Relaxed structures from a DFT study of the etch step (*O)3SiF + HCl(g) + H2O(g) → (*O)2SiClF + *OH + H2O(g) (HCl breaking the Si-O back bond, with H2O as the proton's relay) on amorphous SiO2 with 4.1 OH per nm²

They can include metastable forms, forms that only their symmetry keeps from distorting, and reference structures, such as a clean host or a free molecule. Many lattices were held, and may come from another functional. Learned potentials proposed many of the starting structures, and made any amorphous part.

A slab (1 Cl, 1 F, 12 H, 59 O and 29 Si atoms), relaxed in r2SCAN+rVV10 with the first 34 atoms held:
102
Lattice="12.0481 0 0 -0.1842 12.0409 0 0 0 25" pbc="T T F"
H 6.495 8.504 6
H 1.397 2.37 6.221
H 5.891 4.253 6.189
H 11.44 11.547 6.235
O 0.269 11.591 6.618
O 0.771 2.226 6.933
O 8.161 3.645 7.092
H 10.633 4.226 7.212
Si 6.606 3.958 7.436
Si 6.571 8.685 7.449
Si 0.771 0.764 7.654
O 7.192 10.182 7.744
H 2.94 4.14 7.884
Si 9.444 3.98 8.027
O 5.941 2.668 8.148
O 7.549 7.546 8.092
O 5.076 8.57 8.086
O 2.237 0.405 8.21
O 6.488 5.182 8.481
O 9.145 0.083 8.704
O 11.695 0.874 8.784
O 9.067 5.368 8.81
O 3.884 10.753 8.875
O 9.703 2.679 8.951
Si 7.654 6.183 8.968
Si 7.948 10.878 9.001
Si 3.326 0.06 9.347
Si 10.2 1.178 9.301
Si 4.285 9.267 9.312
O 8.806 9.659 9.647
O 2.968 8.441 9.835
O 6.863 11.426 10.101
O 5.329 9.28 10.562
O 2.308 11.819 10.685
Si 2.938 4.265 9.35
O 2.957 5.865 9.492
Si 5.343 2.521 9.646
O 4.48 1.149 9.658
O 4.306 3.702 10
O 1.702 3.58 10.185
O 7.341 6.481 10.522
Si 2.863 7.021 10.584
O 6.589 2.677 10.657
O 10.258 1.034 10.905
Si 9.287 9.54 11.194
O 1.451 6.802 11.353
O 10.847 9.865 11.388
O 4.162 7.034 11.568
Si 1.271 3.244 11.727
Si 7.168 11.545 11.715
O 11.71 3.056 11.807
O 8.993 8.066 11.766
O 9.035 3.131 11.917
Si 7.686 7.136 11.946
Si 4.982 8.407 11.913
Si 10.36 2.185 12.048
Si 7.492 2.571 12
O 8.446 10.62 12.042
Si 2.052 0.274 12.149
O 7.704 0.985 12.187
O 2.033 1.898 12.245
O 0.365 11.77 12.306
O 6.421 7.993 12.517
O 1.686 4.524 12.668
Si 11.652 10.4 12.678
Si 1.231 6.081 12.788
O 6.021 11.077 12.768
O 4.013 9.236 12.902
O 8.03 6.026 13.054
O 0.616 9.205 13.085
O 6.695 3.261 13.21
O 2.793 11.609 13.279
O 11.756 6.145 13.366
O 10.4 1.468 13.494
O 2.061 7.038 13.831
O 10.691 10.85 13.909
H 7.226 3.544 13.97
Si 3.447 10.304 13.984
Si 1.318 8.42 14.323
Si 6.185 10.911 14.395
Si 10.784 0.31 14.55
Si 8.368 6.09 14.625
H 6.906 8.757 14.69
O 7.123 9.687 14.847
Si 11.313 6.575 14.887
O 9.74 6.902 14.92
O 2.38 9.484 14.923
O 4.658 10.782 14.932
O 7.064 0.171 15.071
O 8.462 4.546 15.12
O 0.154 0.766 15.2
O 7.132 6.895 15.322
O 0.141 7.892 15.321
O 9.655 0.244 15.705
H 9.204 4.255 15.66
H 0.506 0.245 15.925
O 11.489 5.338 15.929
H 0.305 4.944 16.068
Si 8.154 0.344 16.241
H 7.203 7.093 16.26
Cl 7.864 2.135 17.14
F 7.768 11.288 17.355

A slab (1 Cl, 1 F, 12 H, 59 O and 29 Si atoms), relaxed in r2SCAN+rVV10 with the first 34 atoms held:
102
Lattice="12.0481 0 0 -0.1842 12.0409 0 0 0 25" pbc="T T F"
H 6.495 8.504 6
H 1.397 2.37 6.221
H 5.891 4.253 6.189
H 11.44 11.547 6.235
O 0.269 11.591 6.618
O 0.771 2.226 6.933
O 8.161 3.645 7.092
H 10.633 4.226 7.212
Si 6.606 3.958 7.436
Si 6.571 8.685 7.449
Si 0.771 0.764 7.654
O 7.192 10.182 7.744
H 2.94 4.14 7.884
Si 9.444 3.98 8.027
O 5.941 2.668 8.148
O 7.549 7.546 8.092
O 5.076 8.57 8.086
O 2.237 0.405 8.21
O 6.488 5.182 8.481
O 9.145 0.083 8.704
O 11.695 0.874 8.784
O 9.067 5.368 8.81
O 3.884 10.753 8.875
O 9.703 2.679 8.951
Si 7.654 6.183 8.968
Si 7.948 10.878 9.001
Si 3.326 0.06 9.347
Si 10.2 1.178 9.301
Si 4.285 9.267 9.312
O 8.806 9.659 9.647
O 2.968 8.441 9.835
O 6.863 11.426 10.101
O 5.329 9.28 10.562
O 2.308 11.819 10.685
Si 2.952 4.265 9.351
O 2.964 5.865 9.493
Si 5.35 2.516 9.646
O 4.479 1.149 9.658
O 4.324 3.706 10.001
O 1.723 3.572 10.186
O 7.353 6.471 10.524
O 6.605 2.637 10.647
Si 2.862 7.02 10.586
O 10.265 1.035 10.905
Si 9.268 9.529 11.197
O 1.447 6.799 11.349
O 10.81 9.919 11.399
O 4.164 7.031 11.568
Si 1.288 3.244 11.727
Si 7.153 11.563 11.708
O 11.727 3.056 11.786
O 9.009 8.052 11.77
O 9.049 3.147 11.896
Si 4.993 8.396 11.912
Si 10.372 2.2 12.037
Si 7.514 2.569 11.991
Si 7.698 7.114 11.952
O 8.362 10.548 12.078
Si 2.065 0.274 12.156
O 7.773 0.981 12.176
O 2.05 1.898 12.252
O 0.373 11.786 12.336
O 6.439 7.993 12.498
O 1.69 4.528 12.665
Si 11.632 10.429 12.689
Si 1.215 6.08 12.787
O 5.969 11.187 12.757
O 4.032 9.233 12.902
O 8.039 6.022 13.068
O 0.583 9.223 13.084
O 6.695 3.24 13.189
O 2.812 11.601 13.279
O 11.741 6.14 13.36
O 10.419 1.495 13.488
O 2.039 7.05 13.824
H 7.205 3.631 13.922
O 10.644 10.878 13.906
Si 3.445 10.282 13.986
H 7.892 9.697 14.136
Si 1.285 8.423 14.316
Si 6.143 11.013 14.377
Si 10.741 0.339 14.559
Si 8.291 6.119 14.67
O 7.127 9.754 14.726
Si 11.295 6.556 14.892
O 9.72 6.855 14.927
O 2.362 9.479 14.911
O 4.661 10.744 14.952
O 6.948 0.292 15.093
O 8.292 4.546 15.083
O 0.091 0.752 15.27
O 0.099 7.906 15.301
H 7.046 7.866 15.355
O 7.137 6.907 15.466
O 9.552 0.277 15.655
O 11.558 5.358 15.948
H 0.389 0.241 16.026
H 8.407 4.259 15.993
H 0.408 5.082 16.143
Si 8.075 0.42 16.238
Cl 7.841 2.178 17.221
F 7.678 11.341 17.326

A slab (1 Cl, 1 F, 12 H, 59 O and 29 Si atoms), relaxed in r2SCAN+rVV10 with the first 34 atoms held:
102
Lattice="12.0481 0 0 -0.1842 12.0409 0 0 0 25" pbc="T T F"
H 6.495 8.504 6
H 1.397 2.37 6.221
H 5.891 4.253 6.189
H 11.44 11.547 6.235
O 0.269 11.591 6.618
O 0.771 2.226 6.933
O 8.161 3.645 7.092
H 10.633 4.226 7.212
Si 6.606 3.958 7.436
Si 6.571 8.685 7.449
Si 0.771 0.764 7.654
O 7.192 10.182 7.744
H 2.94 4.14 7.884
Si 9.444 3.98 8.027
O 5.941 2.668 8.148
O 7.549 7.546 8.092
O 5.076 8.57 8.086
O 2.237 0.405 8.21
O 6.488 5.182 8.481
O 9.145 0.083 8.704
O 11.695 0.874 8.784
O 9.067 5.368 8.81
O 3.884 10.753 8.875
O 9.703 2.679 8.951
Si 7.654 6.183 8.968
Si 7.948 10.878 9.001
Si 3.326 0.06 9.347
Si 10.2 1.178 9.301
Si 4.285 9.267 9.312
O 8.806 9.659 9.647
O 2.968 8.441 9.835
O 6.863 11.426 10.101
O 5.329 9.28 10.562
O 2.308 11.819 10.685
Si 2.938 4.265 9.35
O 2.957 5.865 9.49
Si 5.344 2.521 9.646
O 4.48 1.149 9.658
O 4.306 3.702 9.999
O 1.702 3.579 10.186
O 7.341 6.48 10.522
Si 2.863 7.02 10.583
O 6.588 2.677 10.659
O 10.257 1.033 10.905
Si 9.287 9.54 11.194
O 1.451 6.801 11.351
O 10.848 9.864 11.388
O 4.163 7.033 11.566
Si 1.271 3.242 11.727
Si 7.168 11.544 11.715
O 11.71 3.054 11.807
O 8.993 8.066 11.765
O 9.036 3.131 11.918
Si 7.686 7.137 11.945
Si 4.982 8.406 11.913
Si 10.359 2.183 12.049
Si 7.493 2.571 12.001
O 8.447 10.62 12.041
Si 2.052 0.273 12.15
O 7.704 0.985 12.188
O 2.033 1.897 12.246
O 0.366 11.768 12.307
O 6.421 7.994 12.516
O 1.683 4.523 12.668
Si 11.652 10.399 12.679
Si 1.231 6.081 12.786
O 6.022 11.076 12.768
O 4.011 9.234 12.9
O 8.026 6.028 13.055
O 0.615 9.203 13.087
O 6.698 3.262 13.212
O 2.793 11.607 13.28
O 11.754 6.149 13.36
O 10.399 1.467 13.495
O 2.061 7.037 13.83
O 10.691 10.849 13.91
H 7.228 3.548 13.971
Si 3.448 10.301 13.985
Si 1.319 8.418 14.323
Si 6.186 10.91 14.396
Si 10.78 0.307 14.552
Si 8.362 6.104 14.627
H 6.915 8.758 14.714
O 7.131 9.692 14.846
Si 11.303 6.581 14.878
O 9.734 6.924 14.905
O 2.38 9.481 14.923
O 4.66 10.776 14.933
O 7.06 0.175 15.07
O 0.15 0.766 15.202
O 8.46 4.57 15.151
O 7.121 6.908 15.316
O 0.142 7.887 15.322
H 9.245 4.282 15.629
O 9.65 0.239 15.704
H 0.506 0.239 15.922
O 11.456 5.334 15.914
H 0.262 4.912 16.039
Si 8.15 0.344 16.241
H 7.161 7.063 16.264
Cl 7.867 2.136 17.138
F 7.761 11.288 17.355

A slab (1 Cl, 1 F, 12 H, 59 O and 29 Si atoms), relaxed in r2SCAN+rVV10 with the first 34 atoms held:
102
Lattice="12.0481 0 0 -0.1842 12.0409 0 0 0 25" pbc="T T F"
H 6.495 8.504 6
H 1.397 2.37 6.221
H 5.891 4.253 6.189
H 11.44 11.547 6.236
O 0.269 11.59 6.618
O 0.771 2.226 6.933
O 8.161 3.645 7.092
H 10.634 4.226 7.212
Si 6.606 3.958 7.436
Si 6.571 8.685 7.449
Si 0.771 0.764 7.654
O 7.192 10.182 7.744
H 2.94 4.14 7.884
Si 9.444 3.98 8.027
O 5.941 2.668 8.148
O 7.549 7.546 8.092
O 5.076 8.57 8.086
O 2.237 0.405 8.21
O 6.488 5.182 8.481
O 9.145 0.083 8.704
O 11.695 0.874 8.784
O 9.067 5.368 8.81
O 3.884 10.753 8.875
O 9.703 2.679 8.951
Si 7.654 6.183 8.968
Si 7.948 10.878 9
Si 3.326 0.06 9.346
Si 10.2 1.178 9.301
Si 4.285 9.267 9.312
O 8.806 9.659 9.647
O 2.968 8.441 9.835
O 6.863 11.426 10.101
O 5.329 9.28 10.562
O 2.308 11.819 10.685
Si 2.948 4.267 9.351
O 2.977 5.867 9.497
Si 5.347 2.515 9.645
O 4.481 1.147 9.656
O 4.315 3.7 10.002
O 1.709 3.588 10.18
O 7.346 6.467 10.53
O 6.602 2.648 10.642
Si 2.862 7.021 10.588
O 10.258 1.04 10.905
Si 9.275 9.532 11.196
O 1.448 6.802 11.348
O 10.827 9.883 11.393
O 4.16 7.043 11.58
Si 1.273 3.256 11.722
Si 7.165 11.556 11.713
O 11.712 3.072 11.784
O 9.002 8.052 11.764
O 9.036 3.145 11.9
Si 4.98 8.412 11.915
Si 10.364 2.204 12.038
Si 7.5 2.57 11.991
Si 7.708 7.107 11.955
Si 2.04 0.284 12.142
O 8.402 10.58 12.056
O 7.739 0.985 12.187
O 2.032 1.907 12.237
O 0.348 11.793 12.288
O 6.437 7.998 12.512
O 1.688 4.533 12.663
Si 11.641 10.424 12.675
Si 1.22 6.087 12.788
O 5.994 11.132 12.76
O 4.05 9.25 12.931
O 8.03 6.034 13.095
O 0.616 9.237 13.072
O 6.679 3.253 13.183
O 2.771 11.608 13.27
O 11.747 6.148 13.362
O 10.416 1.494 13.486
O 2.046 7.057 13.825
H 7.202 3.616 13.92
O 10.68 10.881 13.906
H 6.883 8.918 13.966
Si 3.433 10.319 13.993
Si 1.297 8.437 14.314
Si 6.147 10.923 14.381
Si 10.807 0.346 14.544
Si 8.33 6.059 14.692
O 6.97 9.558 14.697
Si 11.323 6.556 14.901
O 2.37 9.49 14.919
O 4.627 10.852 14.939
O 8.356 4.468 15.038
O 9.742 6.815 14.954
O 7.102 0.099 15.112
O 0.194 0.777 15.169
O 0.106 7.922 15.294
O 7.18 6.786 15.555
O 9.692 0.304 15.717
H 7.205 7.744 15.68
H 0.533 0.285 15.92
H 8.453 4.157 15.944
O 11.623 5.363 15.953
H 0.481 5.119 16.155
Si 8.198 0.305 16.267
Cl 7.812 2.046 17.237
F 7.871 11.202 17.34

A slab (1 Cl, 1 F, 12 H, 59 O and 29 Si atoms), relaxed in r2SCAN+rVV10 with the first 34 atoms held:
102
Lattice="12.0481 0 0 -0.1842 12.0409 0 0 0 25" pbc="T T F"
H 6.495 8.504 6
H 1.397 2.37 6.221
H 5.891 4.253 6.189
H 11.44 11.547 6.235
O 0.269 11.591 6.618
O 0.771 2.226 6.933
O 8.161 3.645 7.092
H 10.633 4.226 7.212
Si 6.606 3.958 7.436
Si 6.571 8.685 7.449
Si 0.771 0.764 7.654
O 7.192 10.182 7.744
H 2.94 4.14 7.884
Si 9.444 3.98 8.027
O 5.941 2.668 8.148
O 7.549 7.546 8.092
O 5.076 8.57 8.086
O 2.237 0.405 8.21
O 6.488 5.182 8.481
O 9.145 0.083 8.704
O 11.695 0.874 8.784
O 9.067 5.368 8.81
O 3.884 10.753 8.875
O 9.703 2.679 8.951
Si 7.654 6.183 8.968
Si 7.948 10.878 9.001
Si 3.326 0.06 9.347
Si 10.2 1.178 9.301
Si 4.285 9.267 9.312
O 8.806 9.659 9.647
O 2.968 8.441 9.835
O 6.863 11.426 10.101
O 5.329 9.28 10.562
O 2.308 11.819 10.685
Si 2.934 4.269 9.351
O 2.953 5.867 9.49
Si 5.337 2.525 9.641
O 4.482 1.151 9.66
O 4.307 3.709 10.005
O 1.709 3.568 10.184
O 7.336 6.472 10.518
Si 2.854 7.021 10.588
O 6.583 2.698 10.661
O 10.253 1.029 10.906
Si 9.28 9.529 11.196
O 1.443 6.796 11.349
O 10.829 9.886 11.403
O 4.163 7.026 11.563
Si 1.278 3.243 11.73
Si 7.157 11.543 11.712
O 11.718 3.045 11.795
O 8.991 8.054 11.764
O 9.039 3.132 11.891
Si 7.683 7.12 11.946
Si 4.982 8.401 11.912
Si 10.366 2.186 12.044
Si 7.51 2.562 11.983
O 8.407 10.583 12.063
Si 2.063 0.267 12.16
O 7.714 0.983 12.185
O 2.046 1.897 12.252
O 0.371 11.776 12.328
O 6.422 7.988 12.5
O 1.68 4.528 12.661
Si 11.642 10.413 12.697
Si 1.208 6.086 12.796
O 5.996 11.11 12.758
O 4.011 9.233 12.892
O 7.99 5.991 13.04
O 0.596 9.22 13.106
H 6.144 3.904 13.163
O 6.787 3.201 13.287
O 11.732 6.166 13.345
O 2.817 11.602 13.28
O 10.383 1.489 13.496
O 2.051 7.049 13.818
O 10.645 10.877 13.9
Si 3.444 10.281 13.994
Si 1.301 8.414 14.339
H 7.987 9.653 14.439
Si 6.169 10.947 14.382
Si 10.754 0.326 14.564
Si 8.343 6.144 14.631
O 9.689 7.052 14.773
O 7.085 9.656 14.784
H 8.154 3.941 14.888
Si 11.243 6.613 14.861
O 2.381 9.468 14.923
O 4.675 10.729 14.943
O 7.018 0.23 15.034
O 0.15 0.596 15.241
O 8.712 4.668 15.195
H 6.924 7.74 15.315
O 0.118 7.889 15.318
O 7.12 6.799 15.443
O 9.588 0.306 15.681
H 0.285 1.371 15.791
O 11.449 5.401 15.911
H 10.678 4.821 15.988
Si 8.089 0.46 16.22
Cl 7.792 2.276 17.03
F 7.683 11.425 17.348
